Relaxed point defects in CdAlSbSe (R3m)

Each is one defect in a periodic cell, named by the atoms that it adds and removes. Nearby atoms may have rearranged, and its site needn't be the most stable one. Unless it was free, the lattice is the bulk crystal's, which may come from another functional.

One Se vacancy (Al16Cd16Sb16Se15), relaxed in HSE06+D3(BJ):
63
Lattice="8.5693 -4.9475 -6.982 0 9.8949 -6.982 17.1386 9.8949 -6.982" pbc="T T T"
Se 23.563 13.604 -19.938
Al 23.593 13.622 -17.519
Sb 21.429 12.372 -16.699
Cd 8.566 4.945 -13.958
Cd 21.441 4.987 -13.968
Cd 15.005 8.663 -13.991
Cd 19.257 8.659 -14.037
Cd 17.128 12.348 -14.037
Cd 15.039 16.075 -13.968
Se 10.7 3.69 -12.966
Se 19.266 3.724 -12.993
Se 8.545 7.421 -12.966
Se 12.837 7.412 -13.013
Se 17.135 7.4 -13.003
Se 14.976 11.139 -13.003
Se 19.269 11.125 -13.003
Se 12.859 14.823 -12.993
Se 21.426 7.445 -12.942
Se 17.16 14.833 -12.942
Al 10.677 3.658 -10.555
Al 14.997 3.684 -10.633
Al 19.27 3.675 -10.58
Al 8.506 7.418 -10.555
Al 12.852 7.42 -10.601
Al 17.133 7.412 -10.592
Al 10.689 11.145 -10.633
Al 14.985 11.132 -10.592
Al 19.26 11.12 -10.588
Al 12.817 14.851 -10.58
Al 21.442 7.379 -10.503
Al 17.111 14.88 -10.503
Sb 17.119 2.364 -9.843
Sb 10.678 6.165 -9.777
Sb 10.607 13.643 -9.843
Sb 12.854 2.457 -9.738
Sb 14.991 6.16 -9.744
Sb 19.258 6.151 -9.714
Sb 8.555 9.904 -9.738
Sb 12.83 9.902 -9.744
Sb 17.12 9.884 -9.726
Sb 14.956 13.602 -9.714
Sb 8.553 2.511 -9.524
Sb 6.451 6.152 -9.524
Cd 10.875 6.279 -7.066
Cd 6.429 -1.174 -6.962
Cd 10.668 -1.172 -6.968
Cd 12.791 2.428 -6.995
Cd 4.293 2.478 -6.959
Cd 2.198 6.155 -6.962
Cd 4.319 9.825 -6.968
Cd 8.498 9.863 -6.995
Cd 8.496 3.135 -6.708
Cd 6.963 5.791 -6.708
Se 6.504 1.327 -6.025
Se 10.553 1.358 -6.049
Se 4.401 4.969 -6.025
Se 6.452 8.46 -6.049
Al 8.456 4.882 -3.981
Al 6.4 1.226 -3.63
Al 4.262 4.929 -3.63
Sb 6.418 3.706 -2.786
Sb 4.267 -0.014 -2.739
Sb 2.121 3.702 -2.739

As in place of one Se atom (Al24AsCd24Sb24Se23, charge -1), relaxed in r2SCAN:
96
Lattice="13.049 7.5338 0 13.049 -7.5338 0 -4.3497 5.0226 -14.1641" pbc="T T T"
Se 4.342 0.007 -13.16
Se 13.056 0.004 -13.164
Se -2.175 3.768 -13.152
Se 2.173 3.771 -13.151
Se 6.52 3.763 -13.151
Se 10.869 3.763 -13.154
Se 15.228 3.773 -13.154
Se 19.572 3.77 -13.154
Se 8.696 7.522 -13.162
Se 8.707 -0.006 -13.142
Se 4.353 7.547 -13.144
Se 13.035 7.53 -13.144
Al 4.352 -0.003 -10.734
Al 8.7 -0.022 -10.713
Al 13.041 -0.003 -10.737
Al -2.195 3.775 -10.72
Al 2.165 3.768 -10.724
Al 6.524 3.761 -10.725
Al 10.867 3.761 -10.726
Al 15.226 3.768 -10.726
Al 19.586 3.776 -10.722
Al 4.35 7.542 -10.719
Al 8.694 7.539 -10.734
Al 13.04 7.536 -10.72
Sb -0.009 2.514 -9.854
Sb 4.345 2.51 -9.859
Sb 8.699 2.499 -9.852
Sb 13.052 2.509 -9.862
Sb 17.407 2.518 -9.852
Sb 2.175 6.282 -9.857
Sb 6.526 6.272 -9.857
Sb 10.869 6.273 -9.857
Sb 15.222 6.281 -9.858
Sb 6.511 -1.251 -9.843
Sb 10.892 -1.252 -9.84
Sb 8.698 10.029 -9.844
Cd 15.223 -1.251 -7.079
Cd -0.021 2.523 -7.071
Cd 4.351 2.512 -7.08
Cd 8.698 2.49 -7.069
Cd 13.05 2.516 -7.082
Cd 17.421 2.528 -7.068
Cd 6.528 6.287 -7.078
Cd 10.87 6.286 -7.078
Cd 15.227 6.282 -7.079
Cd 6.632 -1.317 -7.042
Cd 10.767 -1.314 -7.038
Cd 21.748 2.647 -7.04
As 8.7 -2.503 -6.062
Se 13.06 -2.5 -6.082
Se 19.578 1.245 -6.077
Se 2.166 1.263 -6.075
Se 6.507 1.261 -6.079
Se 10.891 1.266 -6.081
Se 15.232 1.265 -6.075
Se 4.35 5.026 -6.074
Se 8.698 5.016 -6.074
Se 13.048 5.028 -6.074
Se 17.387 5.039 -6.078
Se 10.867 8.78 -6.079
Al 8.696 -2.51 -3.677
Al 13.042 -2.521 -3.664
Al 17.395 -2.509 -3.65
Al 2.176 1.252 -3.65
Al 6.531 1.255 -3.66
Al 10.863 1.259 -3.662
Al 19.564 1.265 -3.659
Al 23.925 1.265 -3.661
Al 8.696 5.028 -3.651
Al 17.399 5.015 -3.659
Al 15.215 1.253 -3.65
Al 13.046 5.024 -3.65
Sb 10.874 -3.766 -2.768
Sb 15.224 -3.77 -2.781
Sb 4.356 -0.004 -2.785
Sb 8.701 0 -2.769
Sb 13.041 -0.007 -2.79
Sb 17.396 0 -2.775
Sb 21.748 0.006 -2.788
Sb 6.525 3.767 -2.781
Sb 10.874 3.768 -2.778
Sb 15.223 3.764 -2.778
Sb 19.572 3.768 -2.769
Sb 13.049 7.534 -2.778
Cd 10.888 -3.777 -0.003
Cd 15.22 -3.773 -0.007
Cd 0.001 0.001 -0.003
Cd 4.348 -0.001 -0.011
Cd 8.7 0.014 -0.004
Cd 13.043 -0.009 -0.018
Cd 17.396 -0.001 -0.002
Cd 21.755 0.008 -0.013
Cd 6.531 3.772 -0.009
Cd 10.878 3.772 -0.005
Cd 15.217 3.77 -0.004
Cd 19.557 3.765 -0.004

One interstitial H atom (Al12Cd12HSb12Se12, charge +1), loosely relaxed in r2SCAN:
49
Lattice="-8.6993 2.5113 -7.0821 -2.1748 -8.7895 -7.0821 -10.8742 1.2556 7.0821" pbc="T T T"
Al -10.993 -3.691 -10.759
Sb -13.099 -5.013 -9.846
Sb -9.047 -5.198 -9.691
Cd -2.22 -8.778 -7.054
Cd -17.397 -5.025 -7.075
Cd -13.072 -4.987 -7.069
Cd -4.372 -4.971 -7.052
Cd -10.901 -1.237 -7.056
Cd -6.53 -1.243 -7.055
Cd -8.765 -5.033 -6.899
Se -15.24 -6.26 -6.069
Se -6.538 -6.256 -6.065
Se -17.428 -2.491 -6.077
Se -13.073 -2.492 -6.057
Se -8.718 -2.49 -6.067
Se -10.909 1.269 -6.06
Se -10.954 -6.294 -6.021
Al -15.248 -6.275 -3.658
Al -17.081 -2.293 -3.741
Al -6.552 1.155 -3.676
Al -10.924 -6.277 -3.604
Al -6.556 -6.239 -3.636
Al -13.023 -2.491 -3.635
Al -8.713 -2.513 -3.639
Al -4.364 -2.483 -3.636
Al -15.226 1.317 -3.634
Al -10.911 1.268 -3.641
H -18.442 -3.111 -2.972
Sb -8.718 -7.482 -2.76
Sb -10.868 -3.765 -2.763
Sb -6.529 -3.735 -2.771
Sb -2.188 -3.732 -2.752
Sb -13.076 0.019 -2.773
Sb -8.749 -0.004 -2.763
Sb -4.356 0.024 -2.75
Sb -15.173 -3.779 -2.747
Sb -17.42 0.102 -2.75
Cd -10.906 -3.705 0.004
Cd -6.525 -3.736 -0.005
Cd -13.069 0.031 -0.006
Cd -8.712 0.007 0.013
Cd -4.379 0.016 0.028
Se -13.068 -4.997 1.003
Se -15.237 -1.223 1.023
Se -10.905 -1.222 1.012
Se -6.55 -1.237 1.025
Se -17.42 2.536 1.005
Al -10.917 -1.222 3.423
Sb -10.917 1.268 4.339

One interstitial H atom (Al12Cd12HSb12Se12, charge -1), loosely relaxed in r2SCAN:
49
Lattice="-8.6993 2.5113 -7.0821 -2.1748 -8.7895 -7.0821 -10.8742 1.2556 7.0821" pbc="T T T"
Cd -10.785 -6.231 -13.967
Al -10.843 -3.753 -10.671
Sb -13.019 -5.04 -9.833
Sb -8.654 -4.998 -9.828
Cd -13.008 -4.999 -7.06
Cd -8.672 -5.007 -7.053
Cd -15.236 -1.263 -7.068
Cd -17.376 -4.996 -7.049
Cd -10.87 -1.245 -7.017
Se -15.185 -6.28 -6.142
Se -8.683 -2.487 -6.05
Se -10.845 -6.26 -6.018
Se -6.496 -6.276 -6.05
Se -17.394 -2.51 -6.026
Se -13.058 -2.51 -6.043
Se -10.844 1.272 -6.022
Al -6.498 -6.31 -3.628
Al -10.761 -6.216 -3.589
Al -13.149 -2.593 -3.605
Al -4.441 -2.56 -3.632
Al -17.323 -2.468 -3.568
Al -8.715 -2.475 -3.628
Al -15.345 1.209 -3.604
Al -10.928 1.223 -3.596
Al -6.497 1.273 -3.586
Sb -15.251 -4.029 -2.871
Sb -17.639 0.106 -2.872
Sb -6.595 -3.808 -2.758
Sb -13.135 -0.05 -2.792
Sb -8.644 -7.57 -2.749
Sb -2.265 -3.766 -2.706
Sb -10.879 -3.705 -2.747
Sb -4.396 -0.077 -2.697
Sb -8.699 0.031 -2.749
Cd -15.209 -3.753 -0.117
Cd -17.376 0.003 -0.12
Cd -10.838 -3.761 0.036
Cd -13.067 -0.007 -0.017
Cd -8.659 0.026 0.026
Cd -4.339 -0.004 0.07
Se -10.861 -1.219 0.945
Se -15.257 -1.277 1.008
Se -6.528 -1.265 1.041
Se -13.043 -4.955 1.073
Se -17.335 2.478 1.076
H -12.702 0.188 2.832
Al -11.322 -0.888 3.311
Al -12.96 1.93 3.304
Sb -10.682 1.371 4.522

One interstitial H atom (Al12Cd12HSb12Se12, atomic moments summing to 0.4 μB), loosely relaxed in r2SCAN:
49
Lattice="-8.6993 2.5113 -7.0821 -2.1748 -8.7895 -7.0821 -10.8742 1.2556 7.0821" pbc="T T T"
Cd -10.912 -6.264 -14.125
Al -11.016 -3.734 -10.736
Sb -13.155 -5.001 -9.844
Sb -9.223 -5.29 -9.645
Cd -17.41 -5.001 -7.063
Cd -13.066 -4.991 -7.077
Cd -4.368 -4.977 -7.073
Cd -10.88 -1.24 -7.069
Cd -6.527 -1.241 -7.072
Cd -8.78 -5.035 -6.953
Se -15.245 -6.256 -6.067
Se -6.548 -6.239 -6.071
Se -17.378 -2.465 -6.104
Se -13.052 -2.489 -6.064
Se -8.708 -2.501 -6.07
Se -10.912 1.269 -6.055
Se -10.963 -6.295 -6.004
Al -17.081 -2.296 -3.723
Al -6.597 1.165 -3.652
Al -15.256 -6.252 -3.647
Al -10.965 -6.299 -3.592
Al -6.586 -6.226 -3.64
Al -12.984 -2.491 -3.638
Al -8.714 -2.54 -3.639
Al -4.344 -2.475 -3.637
Al -15.206 1.345 -3.637
Al -10.904 1.273 -3.629
H -18.38 -3.061 -3.046
Sb -15.111 -3.753 -2.756
Sb -2.184 -3.754 -2.756
Sb -6.505 -3.721 -2.769
Sb -8.764 -0.053 -2.763
Sb -13.068 0.022 -2.768
Sb -4.371 0.035 -2.756
Sb -17.365 0.138 -2.756
Sb -8.74 -7.468 -2.749
Sb -10.862 -3.788 -2.747
Cd -10.89 -3.732 0.02
Cd -6.506 -3.724 -0.007
Cd -13.059 0.031 -0.005
Cd -8.71 0.021 0.004
Cd -4.37 0.037 0.014
Se -13.076 -4.999 1.015
Se -15.231 -1.224 1.019
Se -10.897 -1.23 1.015
Se -6.538 -1.22 1.019
Se -17.424 2.529 1.016
Al -10.899 -1.243 3.435
Sb -10.952 1.247 4.357

Be in place of one Al atom (Al11BeCd12Sb12Se12, charge +1), loosely relaxed in r2SCAN:
48
Lattice="-8.6993 2.5113 -7.0821 -2.1748 -8.7895 -7.0821 -10.8742 1.2556 7.0821" pbc="T T T"
Al -10.842 -3.741 -10.733
Sb -13.063 -5.001 -9.832
Sb -8.699 -5.028 -9.827
Cd -4.369 -5.051 -7.065
Cd -17.427 -5.018 -7.128
Cd -10.894 -1.257 -7.052
Cd -6.558 -1.262 -7.063
Cd -13.03 -5.051 -7.046
Cd -8.781 -5.073 -7.046
Cd -15.242 -1.27 -7.041
Se -15.259 -6.28 -6.094
Se -6.566 -6.295 -6.069
Se -17.42 -2.527 -6.057
Se -13.063 -2.525 -6.066
Se -8.732 -2.546 -6.07
Se -10.865 1.259 -6.07
Se -10.92 -6.31 -5.975
Be -10.785 -6.233 -3.798
Al -6.542 -6.287 -3.654
Al -15.134 -6.247 -3.683
Al -8.71 -2.535 -3.656
Al -4.313 -2.495 -3.679
Al -6.485 1.261 -3.654
Al -17.372 -2.498 -3.644
Al -12.971 -2.51 -3.645
Al -15.178 1.317 -3.643
Al -10.821 1.281 -3.647
Sb -8.876 -7.452 -2.818
Sb -10.893 -3.965 -2.816
Sb -15.204 -3.76 -2.76
Sb -2.155 -3.732 -2.753
Sb -17.381 0.012 -2.757
Sb -13.026 0.008 -2.775
Sb -8.686 -0.032 -2.751
Sb -4.307 -0.005 -2.754
Sb -6.54 -3.781 -2.745
Cd -13.043 -7.53 -0.023
Cd -10.883 -3.798 -0.045
Cd -13.052 -0.005 0.003
Cd -8.708 0.024 0.033
Cd -4.36 -0.019 0.029
Se -13.066 -5.029 1.019
Se -15.25 -1.273 0.997
Se -10.89 -1.288 0.988
Se -6.539 -1.267 1.018
Se -17.413 2.498 1.017
Al -10.799 -1.196 3.398
Sb -10.74 1.334 4.271

Be in place of one Al atom (Al11BeCd12Sb12Se12, atomic moments summing to 0.5 μB), relaxed in r2SCAN:
48
Lattice="-8.6993 2.5113 -7.0821 -2.1748 -8.7895 -7.0821 -10.8742 1.2556 7.0821" pbc="T T T"
Al -10.867 -3.757 -10.729
Sb -13.068 -5.008 -9.836
Sb -8.707 -5.031 -9.832
Cd -17.411 -5.014 -7.141
Cd -4.354 -5.038 -7.074
Cd -10.88 -1.257 -7.06
Cd -6.538 -1.254 -7.074
Cd -13.011 -5.051 -7.049
Cd -8.766 -5.063 -7.047
Cd -15.228 -1.261 -7.049
Se -15.246 -6.273 -6.088
Se -6.547 -6.283 -6.064
Se -17.41 -2.52 -6.058
Se -13.052 -2.521 -6.062
Se -8.712 -2.532 -6.064
Se -10.857 1.263 -6.072
Se -10.9 -6.297 -5.965
Be -10.842 -6.263 -3.755
Al -15.156 -6.27 -3.665
Al -4.334 -2.508 -3.659
Al -6.567 -6.295 -3.638
Al -17.391 -2.511 -3.637
Al -12.988 -2.525 -3.631
Al -8.731 -2.548 -3.638
Al -15.201 1.31 -3.631
Al -10.844 1.268 -3.641
Al -6.507 1.25 -3.647
Sb -8.866 -7.451 -2.829
Sb -10.883 -3.956 -2.827
Sb -15.208 -3.765 -2.77
Sb -6.535 -3.777 -2.752
Sb -2.156 -3.742 -2.763
Sb -17.386 0.006 -2.77
Sb -13.035 0.005 -2.781
Sb -8.692 -0.031 -2.756
Sb -4.316 -0.003 -2.764
Cd -10.872 -3.787 -0.058
Cd -13.036 0.004 -0.003
Cd -8.701 0.042 0.032
Cd -4.35 -0.006 0.021
Se -13.053 -5.029 1.016
Se -15.233 -1.263 1.005
Se -10.878 -1.281 0.994
Se -6.531 -1.257 1.02
Se -17.403 2.507 1.016
Al -10.828 -1.207 3.417
Sb -10.739 1.331 4.251
Cd -10.861 1.26 7.03

One Se vacancy (Al16Cd16Sb16Se15), relaxed in r2SCAN+rVV10:
63
Lattice="8.6615 -5.0007 -7.051 0 10.0015 -7.051 8.6615 5.0007 7.051" pbc="T T T"
Cd 8.661 5.004 -14.095
Sb 8.661 2.528 -9.888
Sb 6.538 6.25 -9.616
Sb 10.783 6.25 -9.616
Cd 8.661 2.132 -7.189
Cd 4.326 2.593 -7.065
Cd 12.995 2.593 -7.065
Cd 2.252 6.258 -7.033
Cd 15.069 6.258 -7.033
Cd 4.378 9.972 -7.029
Cd 8.661 10.009 -7.026
Cd 12.943 9.972 -7.029
Cd 7.148 6.02 -6.765
Cd 10.173 6.02 -6.765
Se 6.458 1.231 -6.06
Se 10.864 1.231 -6.06
Se 4.526 5.086 -6.101
Se 12.796 5.086 -6.101
Se 6.536 8.668 -6.068
Se 10.785 8.668 -6.068
Se 8.661 -2.498 -6.03
Se 2.176 8.773 -6.031
Se 15.146 8.773 -6.031
Al 8.661 5.157 -3.963
Al 4.355 5.02 -3.688
Al 12.966 5.02 -3.688
Al 6.498 8.795 -3.656
Al 10.824 8.795 -3.656
Al 4.379 -2.49 -3.552
Al 8.661 -2.531 -3.591
Al 12.943 -2.49 -3.552
Al 6.524 1.276 -3.628
Al 10.798 1.276 -3.628
Al 2.195 8.81 -3.601
Al 15.126 8.81 -3.601
Sb 6.573 3.821 -2.879
Sb 10.748 3.821 -2.879
Sb 4.348 0.04 -2.751
Sb 8.661 -0.007 -2.754
Sb 12.973 0.04 -2.751
Sb 2.184 3.772 -2.791
Sb 15.137 3.772 -2.791
Sb 4.346 7.514 -2.778
Sb 8.661 7.54 -2.79
Sb 12.975 7.514 -2.778
Sb 6.489 11.286 -2.756
Sb 10.832 11.286 -2.756
Cd 6.507 3.777 -0.068
Cd 10.814 3.777 -0.068
Cd 2.198 3.695 -0.012
Cd 15.123 3.695 -0.012
Cd 8.661 7.492 -0.012
Se 4.352 2.486 1.041
Se 8.661 2.528 0.983
Se 12.969 2.486 1.041
Se 6.473 6.271 0.978
Se 10.848 6.271 0.978
Se 8.661 10.023 0.958
Al 8.661 2.533 3.417
Al 6.487 6.264 3.407
Al 10.834 6.264 3.407
Al 8.661 10 3.382
Sb 8.661 5.031 4.286
